Relaxed structures from a DFT study of CCCHCCHCC adsorbed on Ru(10-15)

They can include metastable forms and reference structures, such as a clean host or a free molecule. Learned potentials proposed many of the starting structures, and made any amorphous part.

A slab (C7H2Ru80), relaxed in rev-vdW-DF2 with the first 40 atoms held:
89
Lattice="12.5651 0 0 -1.1695 10.7792 0 0 0 22.5" pbc="T T F"
Ru 6.883 0.747 6
Ru 6.591 3.442 6
Ru 6.299 6.136 6
Ru 6.006 8.831 6
Ru 0.308 0.034 6.134
Ru 0.016 2.728 6.134
Ru -0.276 5.423 6.134
Ru -0.569 8.118 6.134
Ru 4.544 1.856 6.804
Ru 4.252 4.551 6.804
Ru 3.96 7.246 6.804
Ru 3.667 9.941 6.804
Ru 10.535 1.143 6.937
Ru 10.242 3.838 6.937
Ru 9.95 6.533 6.937
Ru 9.657 9.227 6.937
Ru 2.498 0.271 7.607
Ru 2.205 2.966 7.607
Ru 1.913 5.661 7.607
Ru 1.621 8.355 7.607
Ru 8.196 2.252 7.741
Ru 7.903 4.947 7.741
Ru 7.611 7.642 7.741
Ru 7.318 10.337 7.741
Ru 0.159 1.381 8.411
Ru -0.134 4.075 8.411
Ru -0.426 6.77 8.411
Ru -0.718 9.465 8.411
Ru 6.149 0.667 8.544
Ru 5.857 3.362 8.544
Ru 5.564 6.057 8.544
Ru 5.272 8.752 8.544
Ru 10.385 2.49 9.214
Ru 10.092 5.185 9.214
Ru 9.8 7.88 9.214
Ru 9.508 10.574 9.214
Ru 3.81 1.777 9.348
Ru 3.518 4.471 9.348
Ru 3.225 7.166 9.348
Ru 2.933 9.861 9.348
Ru 8.309 0.902 9.978
Ru 8.036 3.601 10.026
Ru 7.774 6.291 9.997
Ru 7.459 8.988 10.017
Ru 1.772 0.176 10.12
Ru 1.472 2.893 10.131
Ru 1.175 5.583 10.108
Ru 0.896 8.267 10.122
Ru 5.991 1.993 10.82
Ru 5.692 4.73 10.811
Ru 5.421 7.384 10.799
Ru 5.126 10.107 10.797
Ru 11.956 1.298 10.921
Ru 11.699 3.994 10.942
Ru 11.385 6.693 10.939
Ru 11.102 9.407 10.948
Ru 3.905 0.424 11.643
Ru 3.658 3.123 11.613
Ru 3.328 5.829 11.629
Ru 3.061 8.506 11.649
Ru 9.596 2.434 11.725
Ru 9.33 5.086 11.746
Ru 9.038 7.803 11.74
Ru 8.768 10.448 11.73
Ru 0.977 6.915 12.336
Ru 0.765 9.558 12.319
Ru 1.567 1.493 12.374
Ru 1.298 4.215 12.442
Ru 7.217 3.55 12.492
Ru 7.056 6.249 12.459
Ru 6.644 8.865 12.484
Ru 7.589 0.787 12.588
Ru 11.585 5.365 13.093
Ru 11.309 8.062 13.091
Ru 11.744 2.774 13.169
Ru 4.736 7.3 13.225
Ru 4.433 10.064 13.226
Ru 10.976 10.654 13.187
C 9.461 1.009 13.281
Ru 5.283 1.926 13.283
Ru 4.978 4.674 13.274
C 3.709 3.195 13.716
C 2.308 2.988 13.88
C 10.659 1.096 13.978
C 0.324 1.624 14.386
C 1.719 1.889 14.596
C 11.618 1.358 15.013
H 2.34 1.239 15.225
H 11.424 1.399 16.091

A slab (C7H2Ru80), relaxed in rev-vdW-DF2 with the first 40 atoms held:
89
Lattice="12.5651 0 0 -1.1695 10.7792 0 0 0 22.5" pbc="T T F"
Ru 6.883 0.747 6
Ru 6.591 3.442 6
Ru 6.299 6.136 6
Ru 6.006 8.831 6
Ru 0.308 0.034 6.134
Ru 0.016 2.728 6.134
Ru -0.276 5.423 6.134
Ru -0.569 8.118 6.134
Ru 4.544 1.856 6.804
Ru 4.252 4.551 6.804
Ru 3.96 7.246 6.804
Ru 3.667 9.941 6.804
Ru 10.535 1.143 6.937
Ru 10.242 3.838 6.937
Ru 9.95 6.533 6.937
Ru 9.657 9.227 6.937
Ru 2.498 0.271 7.607
Ru 2.205 2.966 7.607
Ru 1.913 5.661 7.607
Ru 1.621 8.355 7.607
Ru 8.196 2.252 7.741
Ru 7.903 4.947 7.741
Ru 7.611 7.642 7.741
Ru 7.318 10.337 7.741
Ru 0.159 1.381 8.411
Ru -0.134 4.075 8.411
Ru -0.426 6.77 8.411
Ru -0.718 9.465 8.411
Ru 6.149 0.667 8.544
Ru 5.857 3.362 8.544
Ru 5.564 6.057 8.544
Ru 5.272 8.752 8.544
Ru 10.385 2.49 9.214
Ru 10.092 5.185 9.214
Ru 9.8 7.88 9.214
Ru 9.508 10.574 9.214
Ru 3.81 1.777 9.348
Ru 3.518 4.471 9.348
Ru 3.225 7.166 9.348
Ru 2.933 9.861 9.348
Ru 8.326 0.898 10.014
Ru 8.028 3.591 9.99
Ru 7.755 6.291 10.014
Ru 7.441 8.996 10
Ru 1.762 0.198 10.134
Ru 1.477 2.881 10.121
Ru 1.18 5.577 10.119
Ru 0.896 8.291 10.119
Ru 6.002 2.021 10.809
Ru 5.715 4.697 10.815
Ru 5.421 7.42 10.819
Ru 5.102 10.096 10.786
Ru 11.697 3.979 10.938
Ru 11.125 9.371 10.946
Ru 11.974 1.306 10.985
Ru 11.39 6.702 10.952
Ru 3.643 3.127 11.639
Ru 3.341 5.812 11.646
Ru 3.06 8.522 11.638
Ru 3.92 0.42 11.663
Ru 9.642 2.363 11.722
Ru 9.354 5.132 11.691
Ru 9.052 7.799 11.7
Ru 8.768 10.516 11.742
Ru 1.297 4.196 12.336
Ru 1.034 6.969 12.324
Ru 0.704 9.634 12.35
Ru 1.598 1.553 12.356
Ru 7.51 0.785 12.483
Ru 6.952 6.207 12.497
Ru 7.254 3.505 12.606
Ru 6.687 8.875 12.598
Ru 11.747 5.379 13.097
Ru 10.969 10.694 13.133
Ru 5.304 1.932 13.238
Ru 11.824 2.708 13.178
C 9.172 3.689 13.215
Ru 5.009 4.625 13.245
Ru 4.688 7.313 13.242
Ru 11.264 7.965 13.193
Ru 4.44 10.006 13.241
C 9.428 9.262 13.334
C 8.371 8.392 13.734
C 10.247 4.115 14.012
C 10.005 6.668 14.373
C 8.677 7.126 14.4
C 10.506 5.343 14.786
H 7.911 6.615 15.003
H 11.106 5.27 15.7

A slab (C7H2Ru80), relaxed in rev-vdW-DF2 with the first 40 atoms held:
89
Lattice="12.5651 0 0 -1.1695 10.7792 0 0 0 22.5" pbc="T T F"
Ru 6.883 0.747 6
Ru 6.591 3.442 6
Ru 6.299 6.136 6
Ru 6.006 8.831 6
Ru 0.308 0.034 6.134
Ru 0.016 2.728 6.134
Ru -0.276 5.423 6.134
Ru -0.569 8.118 6.134
Ru 4.544 1.856 6.804
Ru 4.252 4.551 6.804
Ru 3.96 7.246 6.804
Ru 3.667 9.941 6.804
Ru 10.535 1.143 6.937
Ru 10.242 3.838 6.937
Ru 9.95 6.533 6.937
Ru 9.657 9.227 6.937
Ru 2.498 0.271 7.607
Ru 2.205 2.966 7.607
Ru 1.913 5.661 7.607
Ru 1.621 8.355 7.607
Ru 8.196 2.252 7.741
Ru 7.903 4.947 7.741
Ru 7.611 7.642 7.741
Ru 7.318 10.337 7.741
Ru 0.159 1.381 8.411
Ru -0.134 4.075 8.411
Ru -0.426 6.77 8.411
Ru -0.718 9.465 8.411
Ru 6.149 0.667 8.544
Ru 5.857 3.362 8.544
Ru 5.564 6.057 8.544
Ru 5.272 8.752 8.544
Ru 10.385 2.49 9.214
Ru 10.092 5.185 9.214
Ru 9.8 7.88 9.214
Ru 9.508 10.574 9.214
Ru 3.81 1.777 9.348
Ru 3.518 4.471 9.348
Ru 3.225 7.166 9.348
Ru 2.933 9.861 9.348
Ru 8.341 0.908 10.028
Ru 8.033 3.606 9.995
Ru 7.75 6.287 10.019
Ru 7.443 8.984 9.993
Ru 1.77 0.176 10.121
Ru 1.475 2.878 10.123
Ru 1.185 5.577 10.116
Ru 0.885 8.269 10.123
Ru 5.998 2.031 10.803
Ru 5.702 4.699 10.803
Ru 5.413 7.421 10.808
Ru 5.125 10.082 10.805
Ru 11.986 1.317 10.94
Ru 11.698 4.016 10.958
Ru 11.376 6.697 10.973
Ru 11.106 9.396 10.95
Ru 3.929 0.424 11.648
Ru 3.626 3.123 11.638
Ru 3.34 5.819 11.644
Ru 3.046 8.513 11.635
Ru 9.629 2.377 11.717
Ru 9.062 7.748 11.715
Ru 8.749 10.527 11.718
Ru 9.345 5.137 11.775
Ru 1.649 1.513 12.325
Ru 1.301 4.229 12.335
Ru 1.021 6.894 12.339
Ru 0.731 9.593 12.33
Ru 7.503 0.812 12.482
Ru 6.904 6.206 12.489
Ru 7.211 3.514 12.595
Ru 6.684 8.905 12.612
Ru 11.951 2.689 13.117
Ru 11.651 5.381 13.125
Ru 5.284 1.937 13.237
Ru 4.991 4.634 13.242
Ru 4.711 7.335 13.239
Ru 11.287 8.086 13.153
C 8.622 9.066 13.21
Ru 4.425 10.017 13.238
Ru 10.951 10.771 13.182
C 9.106 3.757 13.266
C 10.035 2.88 13.832
C 9.748 9.183 14.078
C 10.861 0.746 14.599
C 10.103 1.867 14.855
C 10.041 10.228 15.066
H 9.578 1.996 15.813
H 10.599 10.012 15.982

A slab (C7H2Ru80), relaxed in rev-vdW-DF2 with the first 40 atoms held:
89
Lattice="12.5651 0 0 -1.1695 10.7792 0 0 0 22.5" pbc="T T F"
Ru 6.883 0.747 6
Ru 6.591 3.442 6
Ru 6.299 6.136 6
Ru 6.006 8.831 6
Ru 0.308 0.034 6.134
Ru 0.016 2.728 6.134
Ru -0.276 5.423 6.134
Ru -0.569 8.118 6.134
Ru 4.544 1.856 6.804
Ru 4.252 4.551 6.804
Ru 3.96 7.246 6.804
Ru 3.667 9.941 6.804
Ru 10.535 1.143 6.937
Ru 10.242 3.838 6.937
Ru 9.95 6.533 6.937
Ru 9.657 9.227 6.937
Ru 2.498 0.271 7.607
Ru 2.205 2.966 7.607
Ru 1.913 5.661 7.607
Ru 1.621 8.355 7.607
Ru 8.196 2.252 7.741
Ru 7.903 4.947 7.741
Ru 7.611 7.642 7.741
Ru 7.318 10.337 7.741
Ru 0.159 1.381 8.411
Ru -0.134 4.075 8.411
Ru -0.426 6.77 8.411
Ru -0.718 9.465 8.411
Ru 6.149 0.667 8.544
Ru 5.857 3.362 8.544
Ru 5.564 6.057 8.544
Ru 5.272 8.752 8.544
Ru 10.385 2.49 9.214
Ru 10.092 5.185 9.214
Ru 9.8 7.88 9.214
Ru 9.508 10.574 9.214
Ru 3.81 1.777 9.348
Ru 3.518 4.471 9.348
Ru 3.225 7.166 9.348
Ru 2.933 9.861 9.348
Ru 8.364 0.91 10.013
Ru 8.052 3.598 10
Ru 7.754 6.296 10.008
Ru 7.471 8.992 9.998
Ru 1.76 0.186 10.114
Ru 1.482 2.885 10.125
Ru 1.176 5.582 10.116
Ru 0.886 8.28 10.111
Ru 5.981 2.017 10.803
Ru 5.677 4.725 10.792
Ru 5.421 7.402 10.804
Ru 5.115 10.085 10.756
Ru 11.692 3.994 10.922
Ru 11.397 6.682 10.942
Ru 11.091 9.381 10.943
Ru 11.97 1.31 10.958
Ru 3.887 0.461 11.633
Ru 3.632 3.132 11.644
Ru 3.027 8.476 11.624
Ru 9.357 5.121 11.74
Ru 3.322 5.802 11.652
Ru 9.035 7.798 11.733
Ru 8.774 10.483 11.719
Ru 9.605 2.386 11.834
Ru 1.601 1.526 12.331
Ru 1.28 4.23 12.341
Ru 1.03 6.954 12.323
Ru 0.689 9.61 12.327
Ru 7.586 0.766 12.496
Ru 7.242 3.547 12.507
Ru 6.963 6.194 12.463
Ru 6.676 8.892 12.508
Ru 11.896 2.677 13.121
Ru 11.597 5.342 13.108
Ru 11.32 8.037 13.088
Ru 11.039 10.74 13.092
Ru 5.004 4.656 13.241
Ru 4.344 10.021 13.168
Ru 5.355 1.909 13.288
Ru 4.74 7.31 13.295
C 10.178 3.948 13.48
C 9.052 3.182 13.719
C 7.146 1.701 14.421
C 5.628 8.706 14.433
C 7.913 2.965 14.537
C 5.963 9.996 14.513
C 7.785 0.467 14.759
H 8.781 0.471 15.222
H 7.71 3.647 15.372

A slab (C7H2Ru80), relaxed in rev-vdW-DF2 with the first 40 atoms held:
89
Lattice="12.5651 0 0 -1.1695 10.7792 0 0 0 22.5" pbc="T T F"
Ru 6.883 0.747 6
Ru 6.591 3.442 6
Ru 6.299 6.136 6
Ru 6.006 8.831 6
Ru 0.308 0.034 6.134
Ru 0.016 2.728 6.134
Ru -0.276 5.423 6.134
Ru -0.569 8.118 6.134
Ru 4.544 1.856 6.804
Ru 4.252 4.551 6.804
Ru 3.96 7.246 6.804
Ru 3.667 9.941 6.804
Ru 10.535 1.143 6.937
Ru 10.242 3.838 6.937
Ru 9.95 6.533 6.937
Ru 9.657 9.227 6.937
Ru 2.498 0.271 7.607
Ru 2.205 2.966 7.607
Ru 1.913 5.661 7.607
Ru 1.621 8.355 7.607
Ru 8.196 2.252 7.741
Ru 7.903 4.947 7.741
Ru 7.611 7.642 7.741
Ru 7.318 10.337 7.741
Ru 0.159 1.381 8.411
Ru -0.134 4.075 8.411
Ru -0.426 6.77 8.411
Ru -0.718 9.465 8.411
Ru 6.149 0.667 8.544
Ru 5.857 3.362 8.544
Ru 5.564 6.057 8.544
Ru 5.272 8.752 8.544
Ru 10.385 2.49 9.214
Ru 10.092 5.185 9.214
Ru 9.8 7.88 9.214
Ru 9.508 10.574 9.214
Ru 3.81 1.777 9.348
Ru 3.518 4.471 9.348
Ru 3.225 7.166 9.348
Ru 2.933 9.861 9.348
Ru 8.328 0.906 9.998
Ru 8.04 3.6 10.034
Ru 7.762 6.293 10.011
Ru 7.471 8.997 10.025
Ru 1.768 0.167 10.079
Ru 1.464 2.895 10.101
Ru 1.179 5.59 10.117
Ru 0.893 8.273 10.127
Ru 6.001 2.006 10.809
Ru 5.687 4.729 10.824
Ru 5.419 7.392 10.8
Ru 5.123 10.108 10.807
Ru 11.982 1.284 10.94
Ru 11.679 4.012 10.93
Ru 11.377 6.692 10.936
Ru 11.096 9.408 10.948
Ru 3.932 0.416 11.628
Ru 3.667 3.117 11.596
Ru 3.33 5.846 11.623
Ru 3.055 8.506 11.642
Ru 9.63 2.46 11.748
Ru 9.041 7.806 11.736
Ru 9.324 5.101 11.754
Ru 8.78 10.444 11.753
Ru 1.613 1.563 12.29
Ru 0.949 6.942 12.34
Ru 0.743 9.611 12.323
Ru 1.368 4.251 12.388
Ru 7.205 3.561 12.502
Ru 6.997 6.221 12.479
Ru 6.648 8.866 12.486
Ru 7.524 0.821 12.617
Ru 11.878 2.65 13.142
Ru 11.574 5.38 13.084
Ru 11.313 8.061 13.092
Ru 12.288 0.009 13.226
C 9.427 1.015 13.248
Ru 4.725 7.318 13.234
Ru 4.425 10.011 13.236
Ru 5.322 1.914 13.259
Ru 4.883 4.603 13.3
C 3.117 3.494 13.594
C 10.573 1.216 14.02
C 2.016 2.71 13.962
C 0.12 1.375 14.748
C 0.982 2.467 14.96
C 11.401 0.819 15.113
H 0.871 3.115 15.84
H 11.142 0.206 15.982
